Crystal record: Ca2CoCuAs2 (Pmmm)

Ca2CoCuAs2 was derived from Ca2CoCuN2 (Pmmm; itself a constructed crystal) by replacing N by As.

We optimised the atoms and lattice with plane-wave PBEsol in our DFT code, keeping the symmetry. We then ran r2SCAN+SOC (VASP) on the result. For comparison we relaxed it with the machine-learned potential PET-OMat-S.

Computing times, on virtual CPUs of a shared AMD EPYC server
Method | k-points | One run
PBEsol (our DFT code) | 6×6×4 | 64 s on 2 CPUs
MS-B86bl (VASP) | 6×6×4 | not given
r2SCAN (our DFT code) | 6×6×4 | 1.7 min on 2 CPUs
r2SCAN+SOC (VASP) | 6×6×4 | not given
HISS (our DFT code) | 6×6×4 | 92 s on 16 CPUs
HSE06 (our DFT code) | 6×6×4 | 90 s on 16 CPUs
PET-OMat-S | n/a | under 1 s on 1 CPU
PBEsol+DMFT (w2dynamics) | 8×8×4 | not given
One run is the wall time to compute the 12-atom cell from scratch, at fixed geometry with those k-points, plus any analysis of its bands, orbitals and charges, which differs between methods. DMFT's k-points and times are for primitive cells, which can have fewer atoms, and one run covers its bands and all the iterations of its loop.

A machine-learned potential finds that this structure, once disturbed, distorts and gains at least 147 meV per atom. The density of states is a broadened average over interpolated bands, and can be 20% or more from the value at the Fermi level itself. Bulk Ca2CoCuAs2 was computed with one antiparallel order, which can lower its symmetry. At its relaxed geometry under PBEsol, the parallel order ends within 15 meV per magnetic atom, so the true order is left open.

The crystal is orthorhombic (Pmmm). Its 12-atom cell in POSCAR format:
Ca2CoCuAs2
1.0
-4.3452 0 4.4483
-4.3452 0 -4.4483
0 -7.6971 0
As Ca Co Cu
4 4 2 2
Direct
0.75 0.75 0
0.75 0.25 0.5
0.25 0.25 0
0.25 0.75 0.5
0 0 0.749
0 0 0.251
0.5 0.5 0.749
0.5 0.5 0.251
0.5 0 0.5
0 0.5 0.5
0.5 0 0
0 0.5 0

Method | Band gap (eV) | Formation energy (eV/atom) | Volume per atom (Å³) | Density of states within 0.4 eV of E_F (states/eV per atom)
PBEsol | 0.00 | −0.274 | 24.80 | 0.71
r2SCAN+SOC | 0.13 | n/a | n/a | n/a
PET-OMat-S | n/a | −0.344 | 26.14 | n/a

It has no band gap in PBEsol, and the states at the Fermi level are mainly Co d. The hybrid HSE06 in our DFT code disagrees on the formation energy, giving −0.652 eV/atom. MS-B86bl in the program VASP disagrees on the density of states within 0.4 eV of E_F, giving 0.41 states/eV per atom. Dynamical mean-field theory (PBEsol+DMFT in w2dynamics; U = 8.1 eV and J = 0.88 eV on Co d; a static U of 2 eV on As p) describes the paramagnet at 600 K. Such results depend on U and J, and a gap is typically 0.6 eV off. The paramagnet is an insulator, whose states are 31% Co d just below the gap and 25% just above. It has a gap of about 0.5 eV and unscreened d moments of up to 1.9 μB.

At 0 K, PBEsol finds it unstable, with imaginary vibration at the zone centre (down to 96i cm⁻¹).